Relaxed structures from a DFT study of NH3 adsorbed on bare Cu(100)

They can include metastable forms and reference structures, such as a clean host or a free molecule. Learned potentials proposed many of the starting structures, and made any amorphous part.

A slab (Cu64H3N), relaxed in r2SCAN+rVV10 with the first 32 atoms held:
68
Lattice="10.07 0 0 0 10.07 0 0 0 22" pbc="T T F"
Cu 1.259 1.259 5
Cu 3.776 1.259 5
Cu 6.294 1.259 5
Cu 8.811 1.259 5
Cu 1.259 3.776 5
Cu 3.776 3.776 5
Cu 6.294 3.776 5
Cu 8.811 3.776 5
Cu 1.259 6.294 5
Cu 3.776 6.294 5
Cu 6.294 6.294 5
Cu 8.811 6.294 5
Cu 1.259 8.811 5
Cu 3.776 8.811 5
Cu 6.294 8.811 5
Cu 8.811 8.811 5
Cu 0 0 6.78
Cu 2.518 0 6.78
Cu 5.035 0 6.78
Cu 7.553 0 6.78
Cu 0 2.518 6.78
Cu 2.518 2.518 6.78
Cu 5.035 2.518 6.78
Cu 7.553 2.518 6.78
Cu 0 5.035 6.78
Cu 2.518 5.035 6.78
Cu 5.035 5.035 6.78
Cu 7.553 5.035 6.78
Cu 0 7.553 6.78
Cu 2.518 7.553 6.78
Cu 5.035 7.553 6.78
Cu 7.553 7.553 6.78
Cu 1.256 1.262 8.573
Cu 3.772 1.258 8.567
Cu 6.299 1.258 8.567
Cu 8.815 1.262 8.574
Cu 1.256 3.773 8.573
Cu 3.772 3.778 8.568
Cu 6.299 3.778 8.568
Cu 8.815 3.774 8.574
Cu 1.26 6.289 8.567
Cu 3.792 6.31 8.596
Cu 6.278 6.31 8.596
Cu 8.81 6.289 8.567
Cu 1.26 8.816 8.568
Cu 3.792 8.796 8.596
Cu 6.278 8.796 8.596
Cu 8.811 8.816 8.567
Cu 2.518 0.001 10.304
Cu 5.036 0.038 10.298
Cu 7.553 0 10.305
Cu 0 2.518 10.317
Cu 2.521 2.518 10.312
Cu 5.035 2.518 10.309
Cu 7.55 2.518 10.311
Cu 0.001 5.038 10.312
Cu 2.518 5.035 10.304
Cu 5.036 4.998 10.298
Cu 7.553 5.036 10.305
Cu 0 7.553 10.308
Cu 2.48 7.553 10.299
Cu 7.59 7.553 10.298
Cu 0.001 10.067 10.312
Cu 5.038 7.553 10.464
N 4.999 7.564 12.534
H 4.507 6.75 12.891
H 5.937 7.556 12.922
H 4.524 8.391 12.883

A slab (Cu64H3N), relaxed in r2SCAN+rVV10 with the first 32 atoms held:
68
Lattice="10.07 0 0 0 10.07 0 0 0 22" pbc="T T F"
Cu 1.259 1.259 5
Cu 3.776 1.259 5
Cu 6.294 1.259 5
Cu 8.811 1.259 5
Cu 1.259 3.776 5
Cu 3.776 3.776 5
Cu 6.294 3.776 5
Cu 8.811 3.776 5
Cu 1.259 6.294 5
Cu 3.776 6.294 5
Cu 6.294 6.294 5
Cu 8.811 6.294 5
Cu 1.259 8.811 5
Cu 3.776 8.811 5
Cu 6.294 8.811 5
Cu 8.811 8.811 5
Cu 0 0 6.78
Cu 2.518 0 6.78
Cu 5.035 0 6.78
Cu 7.553 0 6.78
Cu 0 2.518 6.78
Cu 2.518 2.518 6.78
Cu 5.035 2.518 6.78
Cu 7.553 2.518 6.78
Cu 0 5.035 6.78
Cu 2.518 5.035 6.78
Cu 5.035 5.035 6.78
Cu 7.553 5.035 6.78
Cu 0 7.553 6.78
Cu 2.518 7.553 6.78
Cu 5.035 7.553 6.78
Cu 7.553 7.553 6.78
Cu 1.268 1.267 8.587
Cu 3.769 1.267 8.587
Cu 6.294 1.256 8.572
Cu 8.812 1.256 8.572
Cu 1.268 3.768 8.587
Cu 3.769 3.768 8.587
Cu 6.294 3.779 8.572
Cu 8.812 3.779 8.572
Cu 1.256 6.294 8.572
Cu 3.779 6.294 8.572
Cu 6.296 6.296 8.575
Cu 8.81 6.295 8.576
Cu 1.256 8.811 8.572
Cu 3.779 8.811 8.572
Cu 6.295 8.81 8.576
Cu 8.81 8.81 8.576
Cu 0.001 0.001 10.309
Cu 5.034 0.001 10.309
Cu 7.552 0.002 10.312
Cu 5.055 2.518 10.304
Cu 7.554 2.518 10.311
Cu 10.053 2.518 10.304
Cu 0.001 5.034 10.309
Cu 5.035 5.035 10.308
Cu 7.552 5.034 10.312
Cu 2.518 5.054 10.305
Cu 0.002 7.552 10.312
Cu 2.518 7.553 10.311
Cu 5.034 7.552 10.312
Cu 7.553 7.553 10.316
Cu 2.518 10.052 10.303
Cu 2.518 2.517 10.39
H 2.88 1.625 12.735
H 1.635 2.764 12.749
H 3.242 3.271 12.704
N 2.592 2.557 12.999

A slab (Cu64H3N), relaxed in rev-vdW-DF2 with the first 32 atoms held:
68
Lattice="10.204 0 0 0 10.204 0 0 0 22.2926" pbc="T T F"
Cu 1.276 1.276 5.067
Cu 3.826 1.276 5.067
Cu 6.378 1.276 5.067
Cu 8.928 1.276 5.067
Cu 1.276 3.826 5.067
Cu 3.826 3.826 5.067
Cu 6.378 3.826 5.067
Cu 8.928 3.826 5.067
Cu 1.276 6.378 5.067
Cu 3.826 6.378 5.067
Cu 6.378 6.378 5.067
Cu 8.928 6.378 5.067
Cu 1.276 8.928 5.067
Cu 3.826 8.928 5.067
Cu 6.378 8.928 5.067
Cu 8.928 8.928 5.067
Cu 0 0 6.87
Cu 2.551 0 6.87
Cu 5.102 0 6.87
Cu 7.653 0 6.87
Cu 0 2.551 6.87
Cu 2.551 2.551 6.87
Cu 5.102 2.551 6.87
Cu 7.653 2.551 6.87
Cu 0 5.102 6.87
Cu 2.551 5.102 6.87
Cu 5.102 5.102 6.87
Cu 7.653 5.102 6.87
Cu 0 7.653 6.87
Cu 2.551 7.653 6.87
Cu 5.102 7.653 6.87
Cu 7.653 7.653 6.87
Cu 1.273 1.279 8.683
Cu 3.822 1.275 8.676
Cu 6.383 1.275 8.676
Cu 8.932 1.279 8.684
Cu 1.273 3.824 8.683
Cu 3.822 3.827 8.676
Cu 6.383 3.827 8.676
Cu 8.932 3.824 8.684
Cu 1.276 6.372 8.676
Cu 3.843 6.394 8.706
Cu 6.361 6.394 8.706
Cu 8.928 6.372 8.676
Cu 1.276 8.934 8.676
Cu 3.843 8.912 8.707
Cu 6.361 8.912 8.707
Cu 8.928 8.934 8.676
Cu 2.551 0 10.439
Cu 5.103 0.039 10.429
Cu 7.653 -0.001 10.439
Cu 2.554 2.551 10.445
Cu 5.102 2.551 10.441
Cu 7.651 2.551 10.445
Cu 0.001 5.105 10.445
Cu 2.552 5.102 10.439
Cu 5.103 5.063 10.429
Cu 7.653 5.103 10.439
Cu -0.001 7.653 10.441
Cu 2.512 7.653 10.429
Cu 7.691 7.653 10.429
Cu 0 10.202 10.445
Cu 0 2.551 10.45
Cu 5.104 7.653 10.598
N 5.07 7.66 12.687
H 4.675 6.787 13.05
H 4.498 8.435 13.039
H 6.014 7.765 13.071

A slab (Cu64H3N), relaxed in vdW-DF2 with the first 32 atoms held:
68
Lattice="10.6168 0 0 0 10.6168 0 0 0 23.1946" pbc="T T F"
Cu 1.327 1.327 5.271
Cu 3.981 1.327 5.271
Cu 6.636 1.327 5.271
Cu 9.289 1.327 5.271
Cu 1.327 3.981 5.271
Cu 3.981 3.981 5.271
Cu 6.636 3.981 5.271
Cu 9.289 3.981 5.271
Cu 1.327 6.636 5.271
Cu 3.981 6.636 5.271
Cu 6.636 6.636 5.271
Cu 9.289 6.636 5.271
Cu 1.327 9.289 5.271
Cu 3.981 9.289 5.271
Cu 6.636 9.289 5.271
Cu 9.289 9.289 5.271
Cu 0 0 7.148
Cu 2.655 0 7.148
Cu 5.308 0 7.148
Cu 7.963 0 7.148
Cu 0 2.655 7.148
Cu 2.655 2.655 7.148
Cu 5.308 2.655 7.148
Cu 7.963 2.655 7.148
Cu 0 5.308 7.148
Cu 2.655 5.308 7.148
Cu 5.308 5.308 7.148
Cu 7.963 5.308 7.148
Cu 0 7.963 7.148
Cu 2.655 7.963 7.148
Cu 5.308 7.963 7.148
Cu 7.963 7.963 7.148
Cu 1.324 1.331 9.032
Cu 3.974 1.327 9.022
Cu 6.643 1.327 9.021
Cu 9.293 1.331 9.032
Cu 1.324 3.978 9.032
Cu 3.974 3.982 9.022
Cu 6.643 3.982 9.021
Cu 9.293 3.978 9.032
Cu 1.328 6.628 9.021
Cu 9.29 6.628 9.022
Cu 1.328 9.297 9.021
Cu 9.29 9.297 9.022
Cu 4.003 6.657 9.063
Cu 6.615 6.657 9.063
Cu 4.003 9.269 9.064
Cu 6.615 9.269 9.064
Cu 2.655 -0.001 10.849
Cu 7.962 0 10.849
Cu 5.308 0.052 10.836
Cu 2.655 5.309 10.849
Cu 5.308 5.256 10.835
Cu 7.962 5.309 10.849
Cu 2.603 7.963 10.835
Cu 8.016 7.963 10.836
Cu 0 2.654 10.862
Cu 2.656 2.654 10.855
Cu 5.309 2.654 10.852
Cu 7.961 2.654 10.855
Cu 0 5.311 10.855
Cu 0.001 7.963 10.852
Cu 0 10.615 10.855
Cu 5.308 7.963 11.019
N 5.329 7.961 13.199
H 5.785 7.123 13.56
H 4.383 7.987 13.577
H 5.832 8.77 13.562

A slab (Cu64H3N), relaxed in RPBE with the first 32 atoms held:
68
Lattice="10.3882 0 0 0 10.3882 0 0 0 22.6952" pbc="T T F"
Cu 1.299 1.299 5.158
Cu 3.895 1.299 5.158
Cu 6.493 1.299 5.158
Cu 9.089 1.299 5.158
Cu 1.299 3.895 5.158
Cu 3.895 3.895 5.158
Cu 6.493 3.895 5.158
Cu 9.089 3.895 5.158
Cu 1.299 6.493 5.158
Cu 3.895 6.493 5.158
Cu 6.493 6.493 5.158
Cu 9.089 6.493 5.158
Cu 1.299 9.089 5.158
Cu 3.895 9.089 5.158
Cu 6.493 9.089 5.158
Cu 9.089 9.089 5.158
Cu 0 0 6.994
Cu 2.598 0 6.994
Cu 5.194 0 6.994
Cu 7.792 0 6.994
Cu 0 2.598 6.994
Cu 2.598 2.598 6.994
Cu 5.194 2.598 6.994
Cu 7.792 2.598 6.994
Cu 0 5.194 6.994
Cu 2.598 5.194 6.994
Cu 5.194 5.194 6.994
Cu 7.792 5.194 6.994
Cu 0 7.792 6.994
Cu 2.598 7.792 6.994
Cu 5.194 7.792 6.994
Cu 7.792 7.792 6.994
Cu 1.296 1.302 8.839
Cu 3.89 1.298 8.831
Cu 6.499 1.298 8.831
Cu 9.093 1.302 8.839
Cu 1.296 3.893 8.839
Cu 3.89 3.897 8.831
Cu 6.499 3.897 8.831
Cu 9.093 3.893 8.839
Cu 1.3 6.487 8.831
Cu 9.089 6.487 8.831
Cu 1.3 9.095 8.831
Cu 9.089 9.095 8.831
Cu 3.915 6.512 8.867
Cu 6.473 6.512 8.867
Cu 3.915 9.071 8.867
Cu 6.473 9.071 8.867
Cu 2.597 0.001 10.614
Cu 5.195 0.042 10.605
Cu 7.792 0 10.614
Cu 0 2.597 10.628
Cu 2.6 2.597 10.622
Cu 5.194 2.598 10.616
Cu 7.788 2.597 10.621
Cu 0.001 5.197 10.621
Cu 2.597 5.194 10.614
Cu 5.195 5.153 10.605
Cu 7.792 5.195 10.615
Cu -0.001 7.791 10.616
Cu 2.555 7.791 10.605
Cu 7.832 7.791 10.604
Cu 0 10.385 10.621
Cu 5.196 7.791 10.809
N 5.168 7.802 12.971
H 4.765 6.938 13.342
H 4.608 8.58 13.328
H 6.109 7.896 13.358
